Relaxed surfaces of SrLa2O4 (Pnma)

Miller indices refer to the conventional cell with roughly a = 10.3 Å, b = 3.7 Å, c = 12.4 Å. A slab's termination, or an adsorbate's site, needn't be the most stable one. Unless it was free, the lattice is the bulk crystal's, which may come from another functional.

A (001) slab (8 La, 16 O and 4 Sr atoms), relaxed in r2SCAN with the first 12 atoms held:
28
Lattice="3.6713 0 0 0 10.2831 0 0 0 27.0357" pbc="T T F"
O 0.918 4.511 11.487
La 2.753 6.181 11.758
La 0.918 9.638 11.912
Sr 2.753 2.647 12.221
O 0.918 7.486 12.838
O 2.753 0.182 13.037
O 2.753 5.323 13.999
O 0.918 2.344 14.198
Sr 2.753 7.788 14.814
La 0.918 4.496 15.124
La 2.753 1.039 15.278
O 0.918 9.653 15.549
O 0.918 9.776 8.071
O 2.753 2.878 8.346
La 2.753 0.62 8.845
Sr 0.918 7.616 8.912
La 0.918 3.972 9.169
O 2.753 5.813 9.272
O 2.753 8.609 10.445
O 0.918 1.532 10.544
O 0.918 6.674 16.491
O 2.753 3.467 16.591
O 2.753 0.671 17.764
La 0.918 9.114 17.866
Sr 0.918 2.474 18.124
La 2.753 5.761 18.191
O 2.753 8.019 18.69
O 0.918 4.635 18.965

A (100) slab (8 La, 16 O and 4 Sr atoms), relaxed in r2SCAN:
28
Lattice="3.6713 0 0 0 12.3572 0 0 0 26.0749" pbc="T T F"
Sr 0.918 10.446 8.14
O 2.753 8.738 8.256
O 2.753 12.106 8.948
La 0.918 7.554 9.479
La 0.918 1.384 9.713
O 0.918 5.257 9.775
O 2.753 2.467 10.478
O 0.918 9.749 10.513
La 2.753 4.785 11.128
O 2.753 7.232 11.184
La 2.753 10.892 11.305
O 0.918 0.268 11.733
O 0.918 3.793 12.655
Sr 2.753 1.833 13.048
Sr 0.918 8.012 13.027
O 2.753 9.972 13.42
O 2.753 6.446 14.342
La 0.918 4.713 14.77
O 0.918 1.054 14.891
La 0.918 10.963 14.947
O 2.753 3.571 15.562
O 0.918 8.646 15.596
O 2.753 11.436 16.3
La 2.753 7.563 16.362
La 2.753 1.376 16.596
O 0.918 5.928 17.127
O 0.918 2.56 17.819
Sr 2.753 4.267 17.935

A (001) slab with F added as an adsorbate (1 F, 16 La, 32 O and 8 Sr atoms, net moment 1 μB), relaxed in r2SCAN with the first 40 atoms held:
57
Lattice="7.3426 0 0 0 10.2831 0 0 0 27.0357" pbc="T T F"
O 0.918 9.777 6.821
O 4.589 9.777 6.821
O 2.753 2.878 7.096
O 6.425 2.878 7.096
La 2.753 0.62 7.595
La 6.425 0.62 7.595
Sr 0.918 7.616 7.662
Sr 4.589 7.616 7.662
La 0.918 3.973 7.919
La 4.589 3.973 7.919
O 2.753 5.813 8.022
O 6.425 5.813 8.022
O 2.753 8.609 9.195
O 6.425 8.609 9.195
O 0.918 1.532 9.294
O 4.589 1.532 9.294
O 0.918 4.511 10.237
O 4.589 4.511 10.237
La 2.753 6.181 10.508
La 6.425 6.181 10.508
La 0.918 9.638 10.662
La 4.589 9.638 10.662
Sr 2.753 2.647 10.971
Sr 6.425 2.647 10.971
O 0.918 7.486 11.588
O 4.589 7.486 11.588
O 2.753 0.182 11.787
O 6.425 0.182 11.787
O 2.753 5.323 12.749
O 6.425 5.323 12.749
O 0.918 2.344 12.948
O 4.589 2.344 12.948
Sr 2.753 7.788 13.564
Sr 6.425 7.788 13.564
La 0.918 4.496 13.874
La 4.589 4.496 13.874
La 2.753 1.039 14.028
La 6.425 1.039 14.028
O 0.918 9.653 14.299
O 4.589 9.653 14.299
O 0.915 6.542 15.071
O 4.588 6.66 15.202
O 2.759 3.569 15.387
O 6.418 3.569 15.386
O 6.301 0.75 16.397
O 2.88 0.75 16.397
La 4.588 9.182 16.561
Sr 4.591 2.532 16.932
La 2.764 5.805 16.922
La 6.414 5.805 16.923
Sr 0.922 2.557 17.035
La 0.915 9.484 16.954
O 2.697 8.079 17.282
O 6.478 8.078 17.285
O 0.917 4.773 17.741
O 4.588 4.736 17.754
F 0.919 0.831 18.633

A (001) slab with F added as an adsorbate (1 F, 16 La, 32 O and 8 Sr atoms, net moment 1 μB), relaxed in r2SCAN with the first 40 atoms held:
57
Lattice="7.3426 0 0 0 10.2831 0 0 0 27.0357" pbc="T T F"
O 0.918 9.777 6.821
O 4.589 9.777 6.821
O 2.753 2.878 7.096
O 6.425 2.878 7.096
La 2.753 0.62 7.595
La 6.425 0.62 7.595
Sr 0.918 7.616 7.662
Sr 4.589 7.616 7.662
La 0.918 3.973 7.919
La 4.589 3.973 7.919
O 2.753 5.813 8.022
O 6.425 5.813 8.022
O 2.753 8.609 9.195
O 6.425 8.609 9.195
O 0.918 1.532 9.294
O 4.589 1.532 9.294
O 0.918 4.511 10.237
O 4.589 4.511 10.237
La 2.753 6.181 10.508
La 6.425 6.181 10.508
La 0.918 9.638 10.662
La 4.589 9.638 10.662
Sr 2.753 2.647 10.971
Sr 6.425 2.647 10.971
O 0.918 7.486 11.588
O 4.589 7.486 11.588
O 2.753 0.182 11.787
O 6.425 0.182 11.787
O 2.753 5.323 12.749
O 6.425 5.323 12.749
O 0.918 2.344 12.948
O 4.589 2.344 12.948
Sr 2.753 7.788 13.564
Sr 6.425 7.788 13.564
La 0.918 4.496 13.874
La 4.589 4.496 13.874
La 2.753 1.039 14.028
La 6.425 1.039 14.028
O 0.918 9.653 14.299
O 4.589 9.653 14.299
O 0.923 6.684 15.187
O 4.587 6.684 15.187
O 6.425 3.514 15.331
O 2.753 3.539 15.392
O 2.753 0.584 16.349
O 6.424 0.721 16.517
La 0.936 9.183 16.608
La 4.573 9.184 16.608
La 2.753 5.773 16.93
La 6.425 5.833 16.865
Sr 1.015 2.489 17.118
Sr 4.489 2.489 17.121
O 2.755 8.031 17.372
O 6.426 8.069 17.365
O 0.865 4.769 17.689
O 4.638 4.77 17.689
F 2.748 2.339 18.638

A (001) slab with F added as an adsorbate (1 F, 16 La, 32 O and 8 Sr atoms, net moment 1 μB), relaxed in r2SCAN with the first 40 atoms held:
57
Lattice="7.3426 0 0 0 10.2831 0 0 0 27.0357" pbc="T T F"
O 0.918 9.777 6.821
O 4.589 9.777 6.821
O 2.753 2.878 7.096
O 6.425 2.878 7.096
La 2.753 0.62 7.595
La 6.425 0.62 7.595
Sr 0.918 7.616 7.662
Sr 4.589 7.616 7.662
La 0.918 3.973 7.919
La 4.589 3.973 7.919
O 2.753 5.813 8.022
O 6.425 5.813 8.022
O 2.753 8.609 9.195
O 6.425 8.609 9.195
O 0.918 1.532 9.294
O 4.589 1.532 9.294
O 0.918 4.511 10.237
O 4.589 4.511 10.237
La 2.753 6.181 10.508
La 6.425 6.181 10.508
La 0.918 9.638 10.662
La 4.589 9.638 10.662
Sr 2.753 2.647 10.971
Sr 6.425 2.647 10.971
O 0.918 7.486 11.588
O 4.589 7.486 11.588
O 2.753 0.182 11.787
O 6.425 0.182 11.787
O 2.753 5.323 12.749
O 6.425 5.323 12.749
O 0.918 2.344 12.948
O 4.589 2.344 12.948
Sr 2.753 7.788 13.564
Sr 6.425 7.788 13.564
La 0.918 4.496 13.874
La 4.589 4.496 13.874
La 2.753 1.039 14.028
La 6.425 1.039 14.028
O 0.918 9.653 14.299
O 4.589 9.653 14.299
O 0.771 6.813 15.082
O 4.736 6.817 15.082
O 2.754 3.225 15.227
O 6.423 3.489 15.304
O 2.755 0.474 16.481
O 6.427 0.619 16.5
La 0.951 9.033 16.593
La 4.558 9.033 16.593
La 6.425 5.818 16.728
Sr 1.014 2.465 16.988
Sr 4.495 2.465 16.989
O 6.426 8 17.48
O 2.754 7.828 17.567
O 0.835 4.745 17.686
O 4.671 4.745 17.686
La 2.753 5.612 18.223
F 2.752 2.909 18.577

A (001) slab with F added as an adsorbate (1 F, 16 La, 32 O and 8 Sr atoms, net moment 1 μB), relaxed in r2SCAN with the first 40 atoms held:
57
Lattice="7.3426 0 0 0 10.2831 0 0 0 27.0357" pbc="T T F"
O 0.918 9.777 6.821
O 4.589 9.777 6.821
O 2.753 2.878 7.096
O 6.425 2.878 7.096
La 2.753 0.62 7.595
La 6.425 0.62 7.595
Sr 0.918 7.616 7.662
Sr 4.589 7.616 7.662
La 0.918 3.973 7.919
La 4.589 3.973 7.919
O 2.753 5.813 8.022
O 6.425 5.813 8.022
O 2.753 8.609 9.195
O 6.425 8.609 9.195
O 0.918 1.532 9.294
O 4.589 1.532 9.294
O 0.918 4.511 10.237
O 4.589 4.511 10.237
La 2.753 6.181 10.508
La 6.425 6.181 10.508
La 0.918 9.638 10.662
La 4.589 9.638 10.662
Sr 2.753 2.647 10.971
Sr 6.425 2.647 10.971
O 0.918 7.486 11.588
O 4.589 7.486 11.588
O 2.753 0.182 11.787
O 6.425 0.182 11.787
O 2.753 5.323 12.749
O 6.425 5.323 12.749
O 0.918 2.344 12.948
O 4.589 2.344 12.948
Sr 2.753 7.788 13.564
Sr 6.425 7.788 13.564
La 0.918 4.496 13.874
La 4.589 4.496 13.874
La 2.753 1.039 14.028
La 6.425 1.039 14.028
O 0.918 9.653 14.299
O 4.589 9.653 14.299
O 0.889 6.557 15.162
O 4.87 6.504 15.253
O 6.456 3.476 15.391
O 2.758 3.649 15.467
O 2.557 7.852 15.967
O 6.37 0.684 16.528
O 2.745 0.805 16.465
La 4.545 9.13 16.621
La 0.952 9.305 16.749
Sr 4.603 2.5 16.923
Sr 0.908 2.558 16.904
La 2.804 5.701 16.954
La 6.424 5.793 16.98
O 6.444 8.082 17.385
O 0.972 4.698 17.769
O 4.617 4.661 17.816
F 2.849 8.817 18.345

A (001) slab with F added as an adsorbate (1 F, 16 La, 32 O and 8 Sr atoms, net moment 1 μB), relaxed in r2SCAN with the first 40 atoms held:
57
Lattice="7.3426 0 0 0 10.2831 0 0 0 27.0357" pbc="T T F"
O 0.918 9.777 6.821
O 4.589 9.777 6.821
O 2.753 2.878 7.096
O 6.425 2.878 7.096
La 2.753 0.62 7.595
La 6.425 0.62 7.595
Sr 0.918 7.616 7.662
Sr 4.589 7.616 7.662
La 0.918 3.973 7.919
La 4.589 3.973 7.919
O 2.753 5.813 8.022
O 6.425 5.813 8.022
O 2.753 8.609 9.195
O 6.425 8.609 9.195
O 0.918 1.532 9.294
O 4.589 1.532 9.294
O 0.918 4.511 10.237
O 4.589 4.511 10.237
La 2.753 6.181 10.508
La 6.425 6.181 10.508
La 0.918 9.638 10.662
La 4.589 9.638 10.662
Sr 2.753 2.647 10.971
Sr 6.425 2.647 10.971
O 0.918 7.486 11.588
O 4.589 7.486 11.588
O 2.753 0.182 11.787
O 6.425 0.182 11.787
O 2.753 5.323 12.749
O 6.425 5.323 12.749
O 0.918 2.344 12.948
O 4.589 2.344 12.948
Sr 2.753 7.788 13.564
Sr 6.425 7.788 13.564
La 0.918 4.496 13.874
La 4.589 4.496 13.874
La 2.753 1.039 14.028
La 6.425 1.039 14.028
O 0.918 9.653 14.299
O 4.589 9.653 14.299
O 4.582 6.558 15.154
O 1.203 6.532 15.264
O 6.428 3.444 15.369
O 2.798 3.459 15.37
O 6.217 7.904 15.97
O 2.732 0.664 16.492
O 6.441 0.659 16.628
La 0.891 9.026 16.605
La 4.567 9.32 16.657
Sr 0.931 2.437 16.884
Sr 4.614 2.553 16.892
La 2.747 5.762 17.001
La 6.508 5.777 17.066
O 2.838 8.048 17.365
O 0.95 4.571 17.765
O 4.659 4.688 17.755
F 7.224 7.687 18.38

A (001) slab (16 La, 32 O and 8 Sr atoms), relaxed in r2SCAN with the first 40 atoms held:
56
Lattice="7.3426 0 0 0 10.2831 0 0 0 27.0357" pbc="T T F"
O 0.918 9.777 6.821
O 4.589 9.777 6.821
O 2.753 2.878 7.096
O 6.425 2.878 7.096
La 2.753 0.62 7.595
La 6.425 0.62 7.595
Sr 0.918 7.616 7.662
Sr 4.589 7.616 7.662
La 0.918 3.973 7.919
La 4.589 3.973 7.919
O 2.753 5.813 8.022
O 6.425 5.813 8.022
O 2.753 8.609 9.195
O 6.425 8.609 9.195
O 0.918 1.532 9.294
O 4.589 1.532 9.294
O 0.918 4.511 10.237
O 4.589 4.511 10.237
La 2.753 6.181 10.508
La 6.425 6.181 10.508
La 0.918 9.638 10.662
La 4.589 9.638 10.662
Sr 2.753 2.647 10.971
Sr 6.425 2.647 10.971
O 0.918 7.486 11.588
O 4.589 7.486 11.588
O 2.753 0.182 11.787
O 6.425 0.182 11.787
O 2.753 5.323 12.749
O 6.425 5.323 12.749
O 0.918 2.344 12.948
O 4.589 2.344 12.948
Sr 2.753 7.788 13.564
Sr 6.425 7.788 13.564
La 0.918 4.496 13.874
La 4.589 4.496 13.874
La 2.753 1.039 14.028
La 6.425 1.039 14.028
O 0.918 9.653 14.299
O 4.589 9.653 14.299
O 0.917 6.67 15.24
O 4.59 6.668 15.243
O 2.755 3.47 15.348
O 6.423 3.469 15.348
O 2.754 0.671 16.511
O 6.425 0.671 16.511
La 0.918 9.118 16.616
La 4.589 9.115 16.618
Sr 0.916 2.474 16.87
Sr 4.591 2.476 16.878
La 2.753 5.759 16.941
La 6.425 5.761 16.941
O 2.754 8.019 17.435
O 6.425 8.021 17.436
O 0.917 4.632 17.715
O 4.59 4.636 17.715

A (001) slab (16 La, 32 O and 8 Sr atoms), relaxed in HSE06+D4 with the first 40 atoms held:
56
Lattice="7.3426 0 0 0 10.2831 0 0 0 27.0357" pbc="T T F"
O 0.918 9.777 6.821
O 4.589 9.777 6.821
O 2.753 2.878 7.096
O 6.425 2.878 7.096
La 2.753 0.62 7.595
La 6.425 0.62 7.595
Sr 0.918 7.616 7.662
Sr 4.589 7.616 7.662
La 0.918 3.973 7.919
La 4.589 3.973 7.919
O 2.753 5.813 8.022
O 6.425 5.813 8.022
O 2.753 8.609 9.195
O 6.425 8.609 9.195
O 0.918 1.532 9.294
O 4.589 1.532 9.294
O 0.918 4.511 10.237
O 4.589 4.511 10.237
La 2.753 6.181 10.508
La 6.425 6.181 10.508
La 0.918 9.638 10.662
La 4.589 9.638 10.662
Sr 2.753 2.647 10.971
Sr 6.425 2.647 10.971
O 0.918 7.486 11.588
O 4.589 7.486 11.588
O 2.753 0.182 11.787
O 6.425 0.182 11.787
O 2.753 5.323 12.749
O 6.425 5.323 12.749
O 0.918 2.344 12.948
O 4.589 2.344 12.948
Sr 2.753 7.788 13.564
Sr 6.425 7.788 13.564
La 0.918 4.496 13.874
La 4.589 4.496 13.874
La 2.753 1.039 14.028
La 6.425 1.039 14.028
O 0.918 9.653 14.299
O 4.589 9.653 14.299
O 0.918 6.657 15.211
O 4.589 6.657 15.211
O 2.753 3.474 15.323
O 6.425 3.474 15.323
O 2.753 0.689 16.485
O 6.425 0.689 16.485
La 0.918 9.135 16.585
La 4.589 9.135 16.585
Sr 0.918 2.502 16.842
Sr 4.589 2.502 16.842
La 2.753 5.778 16.891
La 6.425 5.778 16.891
O 2.753 8.033 17.367
O 6.425 8.033 17.367
O 0.918 4.66 17.654
O 4.589 4.66 17.654

A (001) slab with F added as an adsorbate (1 F, 16 La, 32 O and 8 Sr atoms, net moment 1 μB), relaxed in HSE06+D4 with the first 40 atoms held:
57
Lattice="7.3426 0 0 0 10.2831 0 0 0 27.0357" pbc="T T F"
O 0.918 9.777 6.821
O 4.589 9.777 6.821
O 2.753 2.878 7.096
O 6.425 2.878 7.096
La 2.753 0.62 7.595
La 6.425 0.62 7.595
Sr 0.918 7.616 7.662
Sr 4.589 7.616 7.662
La 0.918 3.973 7.919
La 4.589 3.973 7.919
O 2.753 5.813 8.022
O 6.425 5.813 8.022
O 2.753 8.609 9.195
O 6.425 8.609 9.195
O 0.918 1.532 9.294
O 4.589 1.532 9.294
O 0.918 4.511 10.237
O 4.589 4.511 10.237
La 2.753 6.181 10.508
La 6.425 6.181 10.508
La 0.918 9.638 10.662
La 4.589 9.638 10.662
Sr 2.753 2.647 10.971
Sr 6.425 2.647 10.971
O 0.918 7.486 11.588
O 4.589 7.486 11.588
O 2.753 0.182 11.787
O 6.425 0.182 11.787
O 2.753 5.323 12.749
O 6.425 5.323 12.749
O 0.918 2.344 12.948
O 4.589 2.344 12.948
Sr 2.753 7.788 13.564
Sr 6.425 7.788 13.564
La 0.918 4.496 13.874
La 4.589 4.496 13.874
La 2.753 1.039 14.028
La 6.425 1.039 14.028
O 0.918 9.653 14.299
O 4.589 9.653 14.299
O 0.918 6.565 15.017
O 4.591 6.616 15.192
O 2.742 3.624 15.379
O 6.437 3.622 15.377
O 2.893 0.768 16.368
O 6.284 0.77 16.37
La 4.585 9.184 16.518
Sr 4.586 2.54 16.902
La 2.794 5.792 16.929
La 6.386 5.792 16.928
La 0.915 9.533 16.913
Sr 0.913 2.601 17.013
O 2.661 8.075 17.142
O 6.509 8.076 17.144
O 0.919 4.805 17.688
O 4.59 4.726 17.769
F 0.921 0.862 18.601
